Crystal record: CuAgRhI6 (R3)

This crystal was modelled from Cu2RhCl6 (R-3; itself a constructed crystal) by replacing Cl by I, then replacing 50% of the Cu by Ag in an ordered pattern.

Method
Structure relaxed by r2SCAN+D3(BJ) in our DFT code. Also run on that structure: the hybrid HISS+SOC (our DFT code). Relaxed separately: rVV10 (our DFT code).

Computing times, on virtual CPUs of a shared Intel Xeon server
Method | k-points | One run
r2SCAN+D3(BJ) (our DFT code) | 6×6×6 | 4.5 min on 1 CPU
r2SCAN+D3(BJ) (VASP) | 6×6×6 | not given
rVV10 (our DFT code) | 6×6×6 | 2.8 min on 1 CPU
v2-sregTM (VASP) | 6×6×6 | not given
r2SCAN+SOC (our DFT code) | 6×6×6 | 3.4 min on 6 CPUs
HSE06+D3(BJ) (our DFT code) | 6×6×6 | 2.2 min on 12 CPUs
HISS+SOC (our DFT code) | 6×6×6 | 16 min on 16 CPUs
PBEsol+DMFT (w2dynamics) | 6×6×6 | not given
One run is the wall time to compute the 9-atom cell from scratch, at fixed geometry with those k-points, plus any analysis of its bands, orbitals and charges, which differs between methods. DMFT's k-points and times are for primitive cells, which can have fewer atoms, and one run covers its bands and all the iterations of its loop.

The formation energy's elemental references include the I2 molecule. HISS+SOC tends to make a metal's bands too wide and its moments too large, so a GGA is often nearer to measurement. HISS is a doubly range-separated hybrid on PBE, with exact exchange only at middle range. The density of states is a broadened average over interpolated bands, and can be 20% or more from the value at the Fermi level itself.

Structure
data_CuAgRhI6
_symmetry_space_group_name_H-M 'R3'
_symmetry_Int_Tables_number 146
_cell_length_a 7.033
_cell_length_b 7.033
_cell_length_c 19.371
_cell_angle_alpha 90
_cell_angle_beta 90
_cell_angle_gamma 120
loop_
_atom_site_label
_atom_site_fract_x
_atom_site_fract_y
_atom_site_fract_z
I1 0.3168 0.0142 0.0803
I2 0.6439 0.011 0.2533
Ag1 0 0 0.3316
Cu1 0 0 0.6675
Rh1 0 0 0.9999

Properties
Property | Method and value
Formation energy (eV/atom) | r2SCAN+D3(BJ) gives −0.465, rVV10 gives −0.521
Volume per atom (Å³) | r2SCAN+D3(BJ) gives 30.73, rVV10 gives 31.24
Density of states within 0.4 eV of E_F (states/eV per atom) | r2SCAN+D3(BJ) gives 0.77, rVV10 gives 0.79, HISS+SOC gives 0.59

It has no band gap in r2SCAN+D3(BJ), and the states at the Fermi level are mainly I p and Cu d. It has none in HSE06+D3(BJ) or HISS+SOC either. Local-orbital LDA in the program SIESTA disagrees on the volume per atom, giving 28.23 Å³. Dynamical mean-field theory (PBEsol+DMFT in w2dynamics; U = 9.4 eV and J = 0.98 eV on Cu d; U = 4.5 eV and J = 0.67 eV on Rh d; a static U of 3 eV on I p) describes the paramagnet at 600 K. Such results depend on U and J, and some true Mott insulators stay metals. The paramagnet is a Fermi liquid. It has a mass enhancement of 1.0 and no large unscreened d moment.

Stability
At 0 K, rVV10 finds no imaginary vibration at the zone centre.